Relaxed crystal structures

Sb4S3 (Pnma), relaxed in r2SCAN+D4:
{"group": "Pnma", "cell": {"a": 9.392, "b": 8.807, "c": 10.612}, "sites": [["Sb", "4c", 0.0407, 0.25, 0.0513], ["Sb", "4c", 0.1351, 0.25, 0.5601], ["Sb", "8d", 0.1345, 0.5845, 0.7724], ["S", "4c", 0.3834, 0.25, 0.63], ["S", "8d", 0.156, 0.0452, 0.4061]]}

P4Se3 (Pnma), relaxed in r2SCAN+D4:
{"group": "Pnma", "cell": {"a": 9.397, "b": 7.714, "c": 10.409}, "sites": [["P", "4c", 0.0041, 0.25, 0.1014], ["P", "4c", 0.1837, 0.25, 0.5643], ["P", "8d", 0.1574, 0.6057, 0.7838], ["Se", "4c", 0.421, 0.25, 0.6014], ["Se", "8d", 0.173, 0.0266, 0.4237]]}

Sb4Se3 (Pnma), relaxed in r2SCAN+D4:
{"group": "Pnma", "cell": {"a": 9.729, "b": 8.793, "c": 10.989}, "sites": [["Sb", "4c", 0.0455, 0.25, 0.067], ["Sb", "4c", 0.1468, 0.25, 0.5641], ["Sb", "8d", 0.1309, 0.5846, 0.7691], ["Se", "4c", 0.4022, 0.25, 0.6282], ["Se", "8d", 0.1603, 0.0318, 0.4078]]}

As4Se3 (Pnma), relaxed in r2SCAN+D4:
{"group": "Pnma", "cell": {"a": 9.532, "b": 8.035, "c": 10.561}, "sites": [["As", "4c", 0.0189, 0.25, 0.0877], ["As", "4c", 0.1668, 0.25, 0.565], ["As", "8d", 0.1492, 0.5953, 0.7773], ["Se", "4c", 0.4115, 0.25, 0.6131], ["Se", "8d", 0.1667, 0.026, 0.4164]]}

Sb4S3 (Pnma), relaxed in r2SCAN:
{"group": "Pnma", "cell": {"a": 9.608, "b": 9.059, "c": 10.812}, "sites": [["Sb", "4c", 0.0303, 0.25, 0.052], ["Sb", "4c", 0.1349, 0.25, 0.5555], ["Sb", "8d", 0.1406, 0.589, 0.7746], ["S", "4c", 0.3767, 0.25, 0.6258], ["S", "8d", 0.1545, 0.0507, 0.4049]]}

Sb4S3 (Pnma), relaxed in r2SCAN+D4:
{"group": "Pnma", "cell": {"a": 12.092, "b": 10.29, "c": 6.982}, "sites": [["Sb", "4c", 0.9029, 0.25, 0.3885], ["Sb", "4c", 0.1877, 0.25, 0.6761], ["Sb", "8d", 0.0722, 0.1086, 0.1877], ["S", "4c", -0.0133, 0.25, 0.7066], ["S", "8d", 0.2039, 0.0729, 0.4456]]}

P4S3 (Pnma), relaxed in r2SCAN+D4:
{"group": "Pnma", "cell": {"a": 9.082, "b": 7.557, "c": 10.167}, "sites": [["P", "4c", 0.003, 0.25, 0.0892], ["P", "4c", 0.1771, 0.25, 0.5551], ["P", "8d", 0.1594, 0.6018, 0.787], ["S", "4c", 0.4055, 0.25, 0.598], ["S", "8d", 0.1727, 0.0372, 0.4197]]}
